Relaxed point defects in PbDyCuSe3 (Pnma)

Each is one defect in a periodic cell, named by the atoms that it adds and removes. Nearby atoms may have rearranged, and its site needn't be the most stable one. Unless it was free, the lattice is the bulk crystal's, which may come from another functional.

As in place of one Se atom (AsCu12Dy12Pb12Se35, charge -1), loosely relaxed in r2SCAN:
72
Lattice="10.6055 0 0 0 12.149 0 0 0 13.5555" pbc="T T T"
Pb 2.329 5.06 0.046
Pb 2.336 1.016 0.053
Pb 2.335 9.114 0.051
Se 4.355 3.035 1.443
Se 4.383 7.091 1.4
Se 4.362 11.151 1.438
Se 0.466 7.09 1.528
Se 0.494 3.023 1.571
Se 0.487 11.16 1.566
Se 7.786 1.006 2.315
Se 7.783 5.073 2.302
Se 7.783 9.11 2.31
Cu 2.489 7.087 2.921
Cu 2.493 3.038 3.009
Cu 2.491 11.145 2.984
Dy 5.096 1.014 3.287
Dy 5.079 5.077 3.264
Dy 5.078 9.101 3.266
Dy 10.374 1.014 3.541
Dy 10.407 5.06 3.481
Dy 10.405 9.121 3.482
Cu 7.823 3.046 3.756
Cu 7.803 7.083 3.793
Cu 7.826 11.14 3.791
Se 2.485 5.098 4.42
Se 2.482 9.089 4.413
Se 2.486 1.012 4.462
Se 5.811 3.062 5.176
Se 5.799 7.083 5.201
Se 5.805 11.105 5.181
Se 9.661 3.068 5.326
Se 9.675 7.088 5.328
Se 9.672 11.111 5.338
Pb 7.692 5.035 6.697
Pb 7.694 9.116 6.699
Pb 2.895 7.096 6.811
Pb 3.11 2.934 6.871
Pb 3.109 11.257 6.88
Pb 7.375 1.005 6.95
Se 0.948 1.013 8.239
Se 0.927 5.082 8.244
Se 0.931 9.095 8.249
As 4.769 1.018 8.272
Se 4.813 5.098 8.344
Se 4.804 9.089 8.352
Se 8.134 3.056 9.1
Se 8.117 7.083 9.095
Se 8.133 11.102 9.115
Cu 2.85 1.003 9.765
Cu 2.811 5.068 9.755
Cu 2.805 9.108 9.783
Dy 0.234 3.041 10.058
Dy 0.204 7.089 10.077
Dy 0.234 11.134 10.063
Dy 5.492 3.019 10.224
Dy 5.493 11.154 10.229
Dy 5.51 7.087 10.281
Cu 8.115 1.007 10.56
Cu 8.085 5.079 10.575
Cu 8.088 9.077 10.586
Se 2.818 3.051 11.256
Se 2.814 7.082 11.256
Se 2.819 11.128 11.264
Se 10.114 1.014 11.991
Se 10.09 5.048 11.995
Se 10.097 9.124 12.002
Se 6.248 1.009 12.097
Se 6.224 5.04 12.111
Se 6.22 9.122 12.117
Pb 8.236 3.037 13.512
Pb 8.219 7.089 13.517
Pb 8.233 11.137 13.512

As in place of one Se atom (AsCu12Dy12Pb12Se35, charge +1), loosely relaxed in r2SCAN:
72
Lattice="10.6055 0 0 0 12.149 0 0 0 13.5555" pbc="T T T"
Pb 8.255 7.087 0.012
Pb 2.361 1.011 0.092
Pb 2.386 5.067 0.12
Pb 2.411 9.099 0.16
Se 4.379 3.044 1.437
Se 4.459 7.09 1.403
Se 4.383 11.139 1.444
Se 0.483 3.042 1.54
Se 0.495 11.134 1.55
Se 0.445 7.086 1.556
Se 7.789 1.008 2.331
Se 7.791 5.044 2.321
Se 7.792 9.124 2.323
Cu 2.535 7.11 2.863
Cu 2.489 3.055 2.966
Cu 2.501 11.145 2.978
Dy 5.082 1.018 3.279
Dy 5.107 5.069 3.284
Dy 5.112 9.106 3.29
Dy 10.425 1.014 3.45
Dy 10.396 5.069 3.479
Dy 10.394 9.106 3.484
Cu 7.849 3.017 3.79
Cu 7.791 7.079 3.798
Cu 7.852 11.153 3.806
Se 2.484 1.028 4.44
Se 2.485 5.128 4.373
Se 2.487 9.066 4.382
Se 5.816 3.025 5.218
Se 5.8 7.082 5.219
Se 5.818 11.139 5.22
Se 9.712 3.017 5.348
Se 9.669 7.085 5.331
Se 9.72 11.154 5.351
Pb 7.814 1.002 6.524
Pb 3.121 3.129 6.681
Pb 3.12 11.068 6.685
Pb 7.659 5.094 6.765
Pb 2.863 7.101 6.833
Pb 7.662 9.055 6.765
Se 0.898 5.058 8.21
Se 0.914 9.118 8.218
Se 4.787 5.091 8.344
Se 4.794 9.093 8.342
Se 1.424 1.012 8.405
As 4.193 1.018 8.398
Se 8.092 11.186 9.045
Se 8.078 2.99 9.055
Se 8.093 7.077 9.1
Cu 2.765 5.104 9.74
Cu 2.782 9.069 9.755
Dy 0.198 7.088 10.049
Dy 0.164 3.101 10.092
Dy 0.176 11.073 10.104
Cu 2.839 1 10.34
Dy 5.471 3.071 10.284
Dy 5.475 7.082 10.274
Dy 5.478 11.097 10.279
Cu 8.095 9.186 10.518
Cu 8.054 1.005 10.565
Cu 8.087 4.994 10.555
Se 2.78 3.176 11.346
Se 2.793 7.083 11.252
Se 2.795 10.989 11.359
Se 10.088 1.013 11.952
Se 10.065 5.06 11.981
Se 10.058 9.107 11.972
Se 6.194 1.006 12.101
Se 6.225 5.049 12.099
Se 6.243 9.111 12.087
Pb 8.223 3.026 13.507
Pb 8.231 11.146 13.506
